Relaxed surfaces of Fe2AlGe (Fm-3m)

Miller indices refer to the conventional cell with roughly a = 5.7 Å. A slab's termination, or an adsorbate's site, needn't be the most stable one. Unless it was free, the lattice is the bulk crystal's, which may come from another functional.

A (110) slab (5 Al, 10 Fe and 5 Ge atoms, net moment 9.2 μB), relaxed in RPBE:
20
Lattice="4.0755 0 0 0 5.7636 0 0 0 22.291" pbc="T T F"
Al 0 0 6.843
Ge 0 2.882 6.943
Fe 2.038 1.444 7.097
Fe 2.038 4.319 7.097
Fe 0 1.429 9.052
Al 2.038 2.882 9.149
Fe 0 4.335 9.052
Ge 2.038 0 9.152
Al 0 0 11.145
Fe 2.038 1.446 11.145
Ge 0 2.882 11.145
Fe 2.038 4.318 11.145
Ge 2.038 0 13.139
Al 2.038 2.882 13.142
Fe 0 1.429 13.239
Fe 0 4.335 13.239
Fe 2.038 1.444 15.194
Fe 2.038 4.319 15.194
Ge 0 2.882 15.348
Al 0 0 15.448

A (110) slab with H added as an adsorbate (10 Al, 20 Fe, 10 Ge and 1 H atoms, net moment 18 μB), relaxed in RPBE with the first 24 atoms held:
41
Lattice="4.0755 5.7636 0 -4.0755 5.7636 0 0 0 22.291" pbc="T T F"
Al 0 0 5.593
Al 0 5.764 5.593
Ge 0 2.882 5.693
Ge 0 8.645 5.693
Fe -2.038 4.319 5.847
Fe 2.038 4.319 5.847
Fe -2.038 7.208 5.847
Fe 2.038 7.208 5.847
Fe 0 1.429 7.802
Fe 0 4.335 7.802
Fe 0 7.193 7.802
Fe 0 10.098 7.802
Al -2.038 2.882 7.899
Al 2.038 2.882 7.899
Ge -2.038 5.764 7.902
Ge 2.038 5.764 7.902
Al 0 0 9.895
Ge 0 2.882 9.895
Fe -2.038 4.318 9.895
Fe 2.038 4.318 9.895
Al 0 5.764 9.895
Fe -2.038 7.21 9.895
Fe 2.038 7.21 9.895
Ge 0 8.645 9.895
Al -2.056 2.939 11.902
Ge -1.996 5.764 11.863
Ge 1.989 5.764 11.902
Al -2.058 8.587 11.902
Fe 0.018 4.301 11.959
Fe 0.018 7.227 11.959
Fe -0.044 1.382 12.063
Fe -0.045 10.144 12.067
Fe 2.197 4.196 13.91
Fe 2.194 7.332 13.911
Fe -1.947 4.46 13.994
Fe -1.947 7.066 13.995
Al 0.23 5.763 14.085
Ge 0.111 2.941 14.157
Ge 0.11 8.583 14.161
Al 4.036 5.766 14.266
H -2.394 5.763 15.107

A (110) slab with O added as an adsorbate (10 Al, 20 Fe, 10 Ge and 1 O atoms, net moment 18.8 μB), relaxed in RPBE with the first 24 atoms held:
41
Lattice="4.0755 5.7636 0 -4.0755 5.7636 0 0 0 22.291" pbc="T T F"
Al 0 0 5.593
Al 0 5.764 5.593
Ge 0 2.882 5.693
Ge 0 8.645 5.693
Fe -2.038 4.319 5.847
Fe 2.038 4.319 5.847
Fe -2.038 7.208 5.847
Fe 2.038 7.208 5.847
Fe 0 1.429 7.802
Fe 0 4.335 7.802
Fe 0 7.193 7.802
Fe 0 10.098 7.802
Al -2.038 2.882 7.899
Al 2.038 2.882 7.899
Ge -2.038 5.764 7.902
Ge 2.038 5.764 7.902
Al 0 0 9.895
Ge 0 2.882 9.895
Fe -2.038 4.318 9.895
Fe 2.038 4.318 9.895
Al 0 5.764 9.895
Fe -2.038 7.21 9.895
Fe 2.038 7.21 9.895
Ge 0 8.645 9.895
Al -2.019 2.937 11.887
Ge -2.116 5.764 11.884
Ge 2.118 5.764 11.896
Al -2.019 8.591 11.887
Fe -0.011 1.487 11.978
Fe -0.011 10.04 11.978
Fe 0.036 4.448 12.125
Fe 0.036 7.079 12.125
Fe 1.863 4.154 13.88
Fe 1.863 7.373 13.88
Fe -2.167 4.432 14.04
Al 3.781 5.764 14.049
Fe -2.167 7.095 14.04
Ge -0.124 2.808 14.206
Ge -0.124 8.719 14.206
Al 0.224 5.764 14.568
O -1.404 5.764 15.262

A (110) slab (10 Al, 20 Fe and 10 Ge atoms, net moment 19.1 μB), relaxed in RPBE with the first 24 atoms held:
40
Lattice="4.0755 5.7636 0 -4.0755 5.7636 0 0 0 22.291" pbc="T T F"
Al 0 0 5.593
Al 0 5.764 5.593
Ge 0 2.882 5.693
Ge 0 8.645 5.693
Fe -2.038 4.319 5.847
Fe 2.038 4.319 5.847
Fe -2.038 7.208 5.847
Fe 2.038 7.208 5.847
Fe 0 1.429 7.802
Fe 0 4.335 7.802
Fe 0 7.193 7.802
Fe 0 10.098 7.802
Al -2.038 2.882 7.899
Al 2.038 2.882 7.899
Ge -2.038 5.764 7.902
Ge 2.038 5.764 7.902
Al 0 0 9.895
Ge 0 2.882 9.895
Fe -2.038 4.318 9.895
Fe 2.038 4.318 9.895
Al 0 5.764 9.895
Fe -2.038 7.21 9.895
Fe 2.038 7.21 9.895
Ge 0 8.645 9.895
Al -2.02 2.906 11.897
Ge -2.088 5.764 11.885
Ge 2.104 5.764 11.883
Al -2.02 8.621 11.897
Fe 0 1.47 11.951
Fe 0 10.058 11.951
Fe 0.03 4.388 12.099
Fe 0.03 7.139 12.099
Fe 1.868 4.276 13.905
Fe 1.868 7.251 13.905
Fe -2.093 4.381 13.973
Fe -2.093 7.147 13.973
Al 3.922 5.764 14.118
Ge -0.107 2.798 14.161
Ge -0.107 8.729 14.161
Al -0.053 5.764 14.446

A (110) slab with H added as an adsorbate (10 Al, 20 Fe, 10 Ge and 1 H atoms, net moment 16.9 μB), relaxed in RPBE with the first 24 atoms held:
41
Lattice="4.0755 5.7636 0 -4.0755 5.7636 0 0 0 22.291" pbc="T T F"
Al 0 0 5.593
Al 0 5.764 5.593
Ge 0 2.882 5.693
Ge 0 8.645 5.693
Fe -2.038 4.319 5.847
Fe 2.038 4.319 5.847
Fe -2.038 7.208 5.847
Fe 2.038 7.208 5.847
Fe 0 1.429 7.802
Fe 0 4.335 7.802
Fe 0 7.193 7.802
Fe 0 10.098 7.802
Al -2.038 2.882 7.899
Al 2.038 2.882 7.899
Ge -2.038 5.764 7.902
Ge 2.038 5.764 7.902
Al 0 0 9.895
Ge 0 2.882 9.895
Fe -2.038 4.318 9.895
Fe 2.038 4.318 9.895
Al 0 5.764 9.895
Fe -2.038 7.21 9.895
Fe 2.038 7.21 9.895
Ge 0 8.645 9.895
Fe 0 1.425 11.948
Al -1.995 2.907 11.866
Al 2.004 2.9 11.936
Ge -2.082 5.747 11.871
Ge 2.086 5.716 11.913
Fe -0.02 4.397 11.973
Fe 0.01 10.033 11.977
Fe 0.021 7.182 12.182
Fe 1.866 7.315 13.878
Ge 0.016 2.863 14.013
Fe -2.067 4.334 13.959
Fe 2.018 4.37 13.975
Fe -1.954 7.135 13.976
Al 4.007 5.801 14.119
Ge -0.087 8.802 14.312
Al 0.025 5.615 14.39
H 1.478 4.823 15.393

A (110) slab with C added as an adsorbate (10 Al, 1 C, 20 Fe and 10 Ge atoms, net moment 14.4 μB), relaxed in RPBE with the first 24 atoms held:
41
Lattice="4.0755 5.7636 0 -4.0755 5.7636 0 0 0 22.291" pbc="T T F"
Al 0 0 5.593
Al 0 5.764 5.593
Ge 0 2.882 5.693
Ge 0 8.645 5.693
Fe -2.038 4.319 5.847
Fe 2.038 4.319 5.847
Fe -2.038 7.208 5.847
Fe 2.038 7.208 5.847
Fe 0 1.429 7.802
Fe 0 4.335 7.802
Fe 0 7.193 7.802
Fe 0 10.098 7.802
Al -2.038 2.882 7.899
Al 2.038 2.882 7.899
Ge -2.038 5.764 7.902
Ge 2.038 5.764 7.902
Al 0 0 9.895
Ge 0 2.882 9.895
Fe -2.038 4.318 9.895
Fe 2.038 4.318 9.895
Al 0 5.764 9.895
Fe -2.038 7.21 9.895
Fe 2.038 7.21 9.895
Ge 0 8.645 9.895
Al 2.039 2.898 11.894
Ge -2.036 5.764 11.888
Ge 2.038 5.764 11.863
Al 2.039 8.629 11.894
Fe 0.004 1.418 11.992
Fe -0.002 4.342 11.988
Fe -0.002 7.186 11.988
Fe 0.004 10.109 11.992
Fe -2.035 4.302 13.965
Fe 2.042 4.393 13.989
Fe 2.042 7.133 13.989
Fe -2.035 7.226 13.965
Ge 0.003 2.883 14.093
Ge 0.004 8.644 14.092
Al -4.04 5.763 14.198
Al -0.031 5.764 14.18
C -2.033 5.763 14.967
